Relaxed structures: Pnma SrCaGe(001) on R-3c Ga2O3(01-12)

2 cells of SrCaGe(001) on 3 of Ga2O3(01-12), with [010] along [2-1-10]; the film is strained by +1.3% and −1.4% in the plane and +0.0% along its normal. The learned potential PET-MAD placed the film on the substrate, for up to three pairs of terminations. DFT then relaxed up to 6 Å on each side of the interface, with the rest of the substrate held and the rest of the film rigid, and the same atoms of each slab alone.

The interface (20 Ca, 60 Ga, 20 Ge, 90 O and 20 Sr atoms), relaxed in r2SCAN+rVV10:
210
Lattice="4.9855 0 0 0 15.9592 0 0 0 53.76" pbc="T T F"
O 1.763 0.865 6.913
O 0.734 3.525 6.914
O 1.763 6.185 6.913
O 0.734 8.844 6.914
O 1.763 11.505 6.913
O 0.734 14.164 6.914
Ga 2.32 2.64 7.339
Ga 0.178 5.299 7.338
Ga 2.32 7.96 7.339
Ga 0.178 10.618 7.338
Ga 2.32 13.28 7.339
Ga 0.178 15.938 7.338
O 4.029 1.434 7.903
O 3.454 4.095 7.902
O 4.029 6.754 7.903
O 3.454 9.415 7.902
O 4.029 12.073 7.903
O 3.454 14.734 7.902
Ga 2.539 0.275 8.714
Ga 4.943 2.933 8.714
Ga 2.539 5.594 8.714
Ga 4.943 8.253 8.714
Ga 2.539 10.914 8.714
Ga 4.943 13.573 8.714
O 1.713 2.186 9.146
O 0.785 4.846 9.145
O 1.713 7.506 9.146
O 0.785 10.166 9.145
O 1.713 12.826 9.146
O 0.785 15.485 9.145
O 3.261 0.429 10.499
O 4.22 3.087 10.499
O 3.261 5.749 10.499
O 4.22 8.406 10.499
O 3.261 11.069 10.499
O 4.22 13.726 10.499
Ga 2.491 2.326 10.871
Ga 0.003 4.985 10.869
Ga 2.491 7.646 10.871
Ga 0.003 10.305 10.869
Ga 2.491 12.966 10.871
Ga 0.003 15.625 10.869
O 0.98 1.133 11.627
O 1.513 3.793 11.627
O 0.98 6.453 11.627
O 1.513 9.113 11.627
O 0.98 11.773 11.627
O 1.513 14.432 11.627
Ga 0 2.605 12.392
Ga 2.493 5.265 12.392
Ga 0 7.925 12.392
Ga 2.493 10.585 12.392
Ga 0 13.245 12.392
Ga 2.493 15.904 12.392
O 3.249 1.842 12.729
O 4.229 4.502 12.729
O 3.249 7.162 12.729
O 4.229 9.822 12.729
O 3.249 12.481 12.729
O 4.229 15.141 12.729
O 1.736 0.101 14.157
O 0.756 2.76 14.157
O 1.736 5.42 14.157
O 0.756 8.08 14.157
O 1.736 10.74 14.157
O 0.756 13.4 14.157
Ga 2.493 1.997 14.494
Ga 0 4.657 14.494
Ga 2.493 7.317 14.494
Ga 0 9.977 14.494
Ga 2.493 12.637 14.494
Ga 0 15.297 14.494
O 4.005 0.809 15.258
O 3.473 3.469 15.258
O 4.005 6.129 15.258
O 3.473 8.789 15.258
O 4.005 11.449 15.258
O 3.473 14.109 15.258
Ga 0 2.281 16.023
Ga 2.493 4.941 16.023
Ga 0 7.601 16.023
Ga 2.493 10.261 16.023
Ga 0 12.921 16.023
Ga 2.493 15.581 16.023
O 1.736 1.518 16.36
O 0.756 4.178 16.36
O 1.736 6.838 16.36
O 0.756 9.498 16.36
O 1.736 12.158 16.36
O 0.756 14.818 16.36
O 4.229 2.437 17.788
O 3.249 5.097 17.788
O 4.229 7.756 17.788
O 3.249 10.416 17.788
O 4.229 13.076 17.788
O 3.249 15.736 17.788
Ga 2.493 1.674 18.125
Ga 0 4.333 18.125
Ga 2.493 6.993 18.125
Ga 0 9.653 18.125
Ga 2.493 12.313 18.125
Ga 0 14.973 18.125
O 0.886 0.485 18.896
O 1.461 3.11 18.862
O 1.058 5.825 18.899
O 1.607 8.464 18.896
O 1.032 11.089 18.862
O 1.434 13.804 18.9
Ga 2.403 4.51 19.678
Ga 0.125 7.336 19.683
Ga 0.089 12.49 19.678
Ga 2.367 15.315 19.683
Ga 4.932 2 19.754
Ga 2.546 9.979 19.754
O 3.199 1.151 20.033
O 4.159 3.86 19.973
O 4.279 9.131 20.033
O 3.318 11.839 19.974
O 3.688 6.303 20.599
O 3.79 14.283 20.599
O 1.514 4.702 21.288
O 1.063 7.464 21.313
O 0.978 12.681 21.288
O 1.429 15.443 21.314
O 0.798 2.169 21.451
O 1.695 10.149 21.451
Ga 4.63 4.846 21.61
Ga 2.848 12.825 21.611
Ga 2.211 1.067 21.928
Ga 0.281 9.047 21.928
Ga 2.741 7.161 21.987
Ga 4.737 15.14 21.987
O 3.825 0.65 22.682
O 3.594 3.527 22.742
O 3.654 8.63 22.682
O 3.884 11.507 22.742
Ga 4.909 2.127 23.136
Ga 1.88 4.431 23.09
Ga 2.569 10.106 23.136
Ga 0.613 12.41 23.09
O 0.193 5.626 23.268
O 2.299 13.606 23.268
O 2.662 6.115 23.524
O 4.816 14.095 23.524
O 1.301 0.768 23.689
O 1.191 8.747 23.689
O 0.999 3.269 24.266
Ga 1.091 6.965 24.335
O 1.493 11.249 24.266
Ga 1.402 14.945 24.335
Sr 4.037 4.719 25.279
Sr 3.44 12.698 25.279
Ca 1.437 1.717 25.94
Ca 1.054 9.695 25.939
Ge 1.178 6.65 26.642
Ge 1.314 14.632 26.642
Ca 3.671 7.478 27.771
Ca 3.807 15.458 27.772
Ge 3.822 2.493 27.861
Ge 3.656 10.472 27.861
Sr 1.28 4.532 28.703
Sr 1.213 12.511 28.702
Sr 1.279 0.692 29.826
Sr 1.212 8.671 29.826
Ge 3.737 6.409 30.606
Ge 3.737 14.389 30.606
Ca 3.739 3.337 30.866
Ca 3.739 11.317 30.866
Ca 1.246 5.744 32.234
Ca 1.246 13.724 32.234
Ge 1.247 2.667 32.494
Ge 1.247 10.647 32.494
Sr 3.739 0.408 33.191
Sr 3.739 8.387 33.191
Sr 3.742 4.4 34.463
Sr 3.742 12.38 34.463
Ge 1.249 6.659 35.162
Ge 1.249 14.638 35.162
Ca 1.247 1.751 35.42
Ca 1.247 9.731 35.42
Ca 3.741 7.325 36.794
Ca 3.741 15.304 36.794
Ge 3.74 2.422 37.051
Ge 3.74 10.402 37.051
Sr 1.248 4.68 37.754
Sr 1.248 12.66 37.754
Sr 1.244 0.69 39.02
Sr 1.244 8.669 39.02
Ge 3.737 6.409 39.721
Ge 3.737 14.389 39.721
Ca 3.739 3.337 39.981
Ca 3.739 11.317 39.981
Ca 1.246 5.744 41.349
Ca 1.246 13.724 41.349
Ge 1.247 2.667 41.609
Ge 1.247 10.647 41.609
Sr 3.74 0.444 42.323
Sr 3.74 8.423 42.323
Sr 3.741 4.452 43.575
Sr 3.741 12.432 43.575
Ge 1.246 6.598 44.393
Ge 1.246 14.577 44.393
Ca 1.247 1.675 44.51
Ca 1.247 9.655 44.51
Ge 3.737 2.495 45.971
Ca 3.738 7.538 46.004
Ge 3.737 10.475 45.971
Ca 3.738 15.518 46.004
Sr 1.246 4.22 46.819
Sr 1.246 12.2 46.819

The strained slab of Pnma SrCaGe(001) alone (20 Ca, 20 Ge and 20 Sr atoms), relaxed in r2SCAN+rVV10:
60
Lattice="4.9855 0 0 0 15.9592 0 0 0 34.56" pbc="T T F"
Sr 3.736 4.878 6.568
Sr 3.736 12.858 6.568
Ca 1.243 1.56 7.383
Ge 1.242 6.603 7.416
Ca 1.243 9.54 7.383
Ge 1.242 14.583 7.416
Ca 3.738 7.423 8.878
Ca 3.738 15.402 8.878
Ge 3.736 2.501 8.995
Ge 3.736 10.48 8.995
Sr 1.247 4.646 9.812
Sr 1.247 12.626 9.812
Sr 1.245 0.677 11.063
Sr 1.245 8.657 11.063
Ge 3.734 6.43 11.779
Ge 3.734 14.409 11.779
Ca 3.736 3.358 12.039
Ca 3.736 11.338 12.039
Ca 1.243 5.765 13.407
Ca 1.243 13.745 13.407
Ge 1.244 2.688 13.667
Ge 1.244 10.667 13.667
Sr 3.736 0.429 14.363
Sr 3.736 8.408 14.363
Sr 3.74 4.421 15.636
Sr 3.74 12.4 15.636
Ge 1.247 6.679 16.335
Ge 1.247 14.659 16.335
Ca 1.245 1.772 16.592
Ca 1.245 9.751 16.592
Ca 3.738 7.345 17.966
Ca 3.738 15.325 17.966
Ge 3.737 2.443 18.224
Ge 3.737 10.422 18.224
Sr 1.245 4.701 18.927
Sr 1.245 12.681 18.927
Sr 1.242 0.711 20.192
Sr 1.242 8.69 20.192
Ge 3.734 6.43 20.893
Ge 3.734 14.409 20.893
Ca 3.736 3.358 21.153
Ca 3.736 11.338 21.153
Ca 1.243 5.765 22.522
Ca 1.243 13.745 22.522
Ge 1.244 2.688 22.782
Ge 1.244 10.667 22.782
Sr 3.737 0.464 23.496
Sr 3.737 8.444 23.496
Sr 3.739 4.473 24.748
Sr 3.739 12.453 24.748
Ge 1.243 6.619 25.565
Ge 1.243 14.598 25.565
Ca 1.245 1.696 25.682
Ca 1.245 9.676 25.682
Ge 3.735 2.516 27.144
Ge 3.735 10.496 27.144
Ca 3.736 7.559 27.177
Ca 3.736 15.539 27.177
Sr 1.244 4.241 27.992
Sr 1.244 12.221 27.992
